Relaxed structures: Cu3FeSe2S2

In Cu3FeSe2S2, every Fe atom was replaced by Mn or Ni. Each began in the structure of Cu3FeSe2S2, and the atoms and the lattice relaxed within its symmetry.

Cu3FeSe2S2 (Cmm2), spin-polarized, relaxed in r2SCAN (our DFT code):
{"group": "Cmm2", "cell": {"a": 7.548, "b": 7.803, "c": 5.427}, "sites": [["Cu", "2b", 0, 0.5, 0.0067], ["Cu", "4c", 0.25, 0.25, 0.4875], ["Fe", "2b", 0, 0.5, 0.5004], ["S", "4e", 0, 0.2677, 0.2599], ["Se", "4d", 0.242, 0, 0.7491]]}

Cu3FeSe2S2 (Cmm2), spin-polarized, relaxed in PBEsol (our DFT code):
{"group": "Cmm2", "cell": {"a": 7.391, "b": 7.725, "c": 5.343}, "sites": [["Cu", "2b", 0, 0.5, 0.0052], ["Cu", "4c", 0.25, 0.25, 0.4898], ["Fe", "2b", 0, 0.5, 0.4992], ["S", "4e", 0, 0.2683, 0.2577], ["Se", "4d", 0.2374, 0, 0.7503]]}

Cu3FeSe2S2 (Cmm2), spin-polarized, relaxed in HSE06 (our DFT code):
{"group": "Cmm2", "cell": {"a": 7.667, "b": 7.84, "c": 5.535}, "sites": [["Cu", "2b", 0, 0.5, 0.0073], ["Cu", "4c", 0.25, 0.25, 0.4859], ["Fe", "2b", 0, 0.5, 0.4998], ["S", "4e", 0, 0.268, 0.2627], ["Se", "4d", 0.2463, 0, 0.7479]]}

Cu3FeSe2S2 (Cmm2), spin-polarized, relaxed in optB88-vdW (SIESTA):
{"group": "Cmm2", "cell": {"a": 7.551, "b": 7.773, "c": 5.419}, "sites": [["Cu", "2b", 0, 0.5, 0.0057], ["Cu", "4c", 0.25, 0.25, 0.4877], ["Fe", "2b", 0, 0.5, 0.4986], ["S", "4e", 0, 0.2627, 0.2544], ["Se", "4d", 0.235, 0, 0.7557]]}

Cu3MnSe2S2 (Cmm2), spin-polarized, relaxed in PBEsol (our DFT code):
{"group": "Cmm2", "cell": {"a": 7.478, "b": 7.836, "c": 5.399}, "sites": [["Cu", "2b", 0, 0.5, 0.0053], ["Cu", "4c", 0.25, 0.25, 0.4891], ["Mn", "2b", 0, 0.5, 0.5006], ["S", "4e", 0, 0.2754, 0.2648], ["Se", "4d", 0.2439, 0, 0.7432]]}

Cu3MnSe2S2 (Cmm2), spin-polarized, relaxed in HSE06 (our DFT code):
{"group": "Cmm2", "cell": {"a": 7.759, "b": 8.063, "c": 5.596}, "sites": [["Cu", "2b", 0, 0.5, 0.0074], ["Cu", "4c", 0.25, 0.25, 0.4876], ["Mn", "2b", 0, 0.5, 0.4993], ["S", "4e", 0, 0.2777, 0.2706], ["Se", "4d", 0.2467, 0.5, 0.7385]]}

Cu3MnSe2S2 (Cmm2), spin-polarized, relaxed in optB88-vdW (SIESTA):
{"group": "Cmm2", "cell": {"a": 7.629, "b": 7.898, "c": 5.476}, "sites": [["Cu", "2b", 0, 0.5, 0.0051], ["Cu", "4c", 0.25, 0.25, 0.4874], ["Mn", "2b", 0, 0.5, 0.5005], ["S", "4e", 0, 0.2713, 0.2623], ["Se", "4d", 0.2415, 0, 0.7475]]}

Cu3NiSe2S2 (Cmm2), relaxed in PBEsol (our DFT code):
{"group": "Cmm2", "cell": {"a": 7.265, "b": 7.675, "c": 5.275}, "sites": [["Cu", "2b", 0, 0.5, 0.0009], ["Cu", "4c", 0.25, 0.25, 0.4913], ["Ni", "2b", 0, 0.5, 0.5015], ["S", "4e", 0, 0.2681, 0.2532], ["Se", "4d", 0.227, 0, 0.7543]]}

Cu3NiSe2S2 (Cmm2), relaxed in HSE06 (our DFT code):
{"group": "Cmm2", "cell": {"a": 7.508, "b": 8.128, "c": 5.481}, "sites": [["Cu", "2b", 0, 0.5, 0.9958], ["Cu", "4c", 0.25, 0.25, 0.4851], ["Ni", "2b", 0, 0.5, 0.5199], ["S", "4e", 0, 0.2923, 0.2742], ["Se", "4d", 0.2354, 0, 0.7329]]}

Cu3NiSe2S2 (Cmm2), relaxed in optB88-vdW (SIESTA):
{"group": "Cmm2", "cell": {"a": 7.443, "b": 7.71, "c": 5.332}, "sites": [["Cu", "2b", 0, 0.5, 0.9999], ["Cu", "4c", 0.25, 0.25, 0.4892], ["Ni", "2b", 0, 0.5, 0.5002], ["S", "4e", 0, 0.2616, 0.2496], ["Se", "4d", 0.2246, 0, 0.7612]]}
